Relaxed structures: I4/mcm RbN3(112) on P42/mnm TiO2(100)

1 cell of RbN3(112) on 4 of TiO2(100), with [11-1] along [001]; the film is strained by +3.7% and +2.8% in the plane and −2.5% along its normal. The learned potential PET-MAD placed the film on the substrate, for up to three pairs of terminations. DFT then relaxed up to 6 Å on each side of the interface, with the rest of the substrate held and the rest of the film rigid, and the same atoms of each slab alone.

The interface (42 N, 64 O, 14 Rb and 32 Ti atoms), relaxed in r2SCAN+rVV10:
152
Lattice="5.9148 0 0 0 9.175 0 0 0 50.4" pbc="T T F"
O 2.956 1.715 6.721
O 5.913 1.715 6.721
O 2.956 6.302 6.721
O 5.913 6.302 6.721
Ti 1.475 2.211 7.696
Ti 4.433 2.211 7.696
Ti 1.475 6.798 7.696
Ti 4.433 6.798 7.696
O 0.003 3.413 8.478
O 2.96 3.413 8.478
O 0.003 8 8.478
O 2.96 8 8.478
O 1.48 1.005 9.064
O 4.437 1.005 9.064
O 1.48 5.592 9.064
O 4.437 5.592 9.064
Ti 2.948 4.555 9.938
Ti 5.905 4.555 9.938
Ti 2.948 9.142 9.938
Ti 5.905 9.142 9.938
O 1.478 3.74 10.833
O 4.436 3.74 10.833
O 1.478 8.327 10.833
O 4.436 8.327 10.833
O 0.001 1.45 11.347
O 2.958 1.45 11.347
O 0.001 6.037 11.347
O 2.958 6.037 11.347
Ti 1.479 2.294 12.251
Ti 4.436 2.294 12.251
Ti 1.479 6.881 12.251
Ti 4.436 6.881 12.251
O 0 3.192 13.149
O 2.957 3.192 13.149
O 0 7.779 13.149
O 2.957 7.779 13.149
O 1.479 0.898 13.647
O 4.436 0.898 13.647
O 1.479 5.485 13.647
O 4.436 5.485 13.647
Ti 0 0 14.545
Ti 2.957 0 14.545
Ti 0 4.588 14.545
Ti 2.957 4.588 14.545
O 1.479 3.689 15.443
O 4.436 3.689 15.443
O 1.479 8.277 15.443
O 4.436 8.277 15.443
O 0 1.396 15.941
O 2.957 1.396 15.941
O 0 5.983 15.941
O 2.957 5.983 15.941
Ti 1.479 2.294 16.839
Ti 4.436 2.294 16.839
Ti 1.479 6.881 16.839
Ti 4.436 6.881 16.839
O 0 3.192 17.737
O 2.957 3.192 17.737
O 0 7.779 17.737
O 2.957 7.779 17.737
O 1.479 0.898 18.235
O 4.436 0.898 18.235
O 1.479 5.485 18.235
O 4.436 5.485 18.235
Ti 0 0 19.133
Ti 2.957 0 19.133
Ti 0 4.588 19.133
Ti 2.957 4.588 19.133
O 1.473 3.712 20.022
O 4.443 3.714 20.02
O 1.474 8.301 20.02
O 4.444 8.3 20.022
O 0.003 1.42 20.556
O 2.958 1.409 20.566
O 0.001 6.006 20.556
O 2.96 5.993 20.564
Ti 1.468 2.272 21.432
Ti 4.447 6.851 21.433
Ti 4.476 2.288 21.456
Ti 1.439 6.873 21.459
O 2.955 3.296 22.239
O 2.962 7.877 22.233
O 5.914 3.302 22.333
O 0.007 7.888 22.332
O 1.488 1.099 22.92
O 4.441 1.104 22.913
O 1.478 5.686 22.914
O 4.433 5.684 22.921
Ti 2.977 9.097 23.549
Ti 2.945 4.513 23.561
Ti 5.895 4.553 23.832
Ti 0.034 9.149 23.823
O 1.538 3.905 24.621
O 4.347 3.892 24.627
O 1.578 8.485 24.625
O 4.382 8.503 24.612
N 0.043 1.329 25.616
N 5.88 5.914 25.607
Rb 2.919 2.311 26.497
N 5.668 0.671 26.564
N 0.36 5.386 26.589
Rb 3.11 7.11 26.629
N 5.35 0.038 27.486
N 0.773 4.882 27.561
N 2.394 0.234 28.746
N 3.372 3.606 29.304
Rb 0.379 2.487 29.416
N 3.379 4.783 29.363
N 3.386 5.959 29.415
N 3.266 0.25 29.54
Rb 0.399 7.208 29.494
N 4.141 0.256 30.324
N 5.875 4.835 31.483
N 0.895 0.246 32.21
N 0.899 1.415 32.196
Rb 3.854 2.533 32.213
N 0.895 4.835 32.21
Rb 3.848 7.133 32.207
N 0.89 8.252 32.224
N 1.829 4.834 32.937
N 3.456 0.247 34.24
N 4.391 0.247 34.967
Rb 1.429 2.546 34.964
N 4.387 3.665 34.981
N 4.391 4.833 34.967
N 4.395 6.002 34.953
Rb 1.435 7.121 34.97
N 5.326 0.247 35.694
N 1.038 4.835 36.997
N 1.972 0.246 37.724
N 1.977 1.415 37.71
Rb 4.931 2.533 37.727
N 1.972 4.835 37.724
Rb 4.926 7.133 37.721
N 1.968 8.252 37.738
N 2.907 4.834 38.451
N 4.502 0.24 39.824
Rb 2.474 2.55 40.503
N 5.448 3.66 40.498
N 5.45 4.836 40.499
N 5.451 6.012 40.491
Rb 2.478 7.107 40.514
N 5.403 0.24 40.58
N 0.392 0.24 41.335
N 1.937 4.824 42.655
N 3.016 4.824 43.136
N 3.013 0.243 43.234
N 3.01 1.421 43.225
N 3.017 8.241 43.246
Rb 0.004 2.596 43.285
Rb 0.003 7.059 43.291
N 4.087 4.825 43.603

The strained slab of I4/mcm RbN3(112) alone (42 N and 14 Rb atoms), relaxed in r2SCAN+rVV10:
56
Lattice="5.9148 0 0 0 9.175 0 0 0 30.72" pbc="T T F"
N 4.759 4.795 6.722
N 5.823 0.208 7.111
N 5.825 1.386 7.103
Rb 2.938 2.554 7.069
Rb 2.94 7.037 7.072
N 5.821 8.204 7.112
N 5.825 4.797 7.204
N 0.986 4.798 7.698
N 2.549 0.209 9.015
N 3.456 0.209 9.768
Rb 0.462 2.523 9.812
N 3.402 3.616 9.847
N 3.401 4.793 9.847
N 3.402 5.971 9.847
Rb 0.463 7.072 9.819
N 4.362 0.209 10.521
N 0.042 4.795 11.87
N 0.976 0.207 12.597
N 0.981 1.375 12.582
Rb 3.935 2.494 12.6
N 0.976 4.795 12.597
Rb 3.929 7.094 12.594
N 0.972 8.213 12.611
N 1.911 4.795 13.324
N 3.538 0.208 14.627
N 4.477 5.963 15.339
N 4.472 0.208 15.354
Rb 1.511 2.507 15.351
N 4.468 3.625 15.367
N 4.473 4.794 15.354
Rb 1.517 7.082 15.357
N 5.407 0.208 16.081
N 1.119 4.795 17.384
N 2.054 0.207 18.111
N 2.058 1.375 18.096
Rb 5.013 2.494 18.114
N 2.054 4.795 18.111
Rb 5.007 7.094 18.108
N 2.05 8.213 18.125
N 2.989 4.795 18.838
N 4.583 0.2 20.211
Rb 2.555 2.51 20.89
N 5.529 3.621 20.885
N 5.532 4.797 20.886
N 5.532 5.972 20.878
Rb 2.56 7.068 20.901
N 5.484 0.201 20.967
N 0.473 0.201 21.722
N 2.018 4.785 23.042
N 3.098 4.785 23.523
N 3.094 0.204 23.62
N 3.092 1.382 23.612
N 3.099 8.202 23.633
Rb 0.085 2.556 23.672
Rb 0.085 7.02 23.678
N 4.169 4.786 23.99
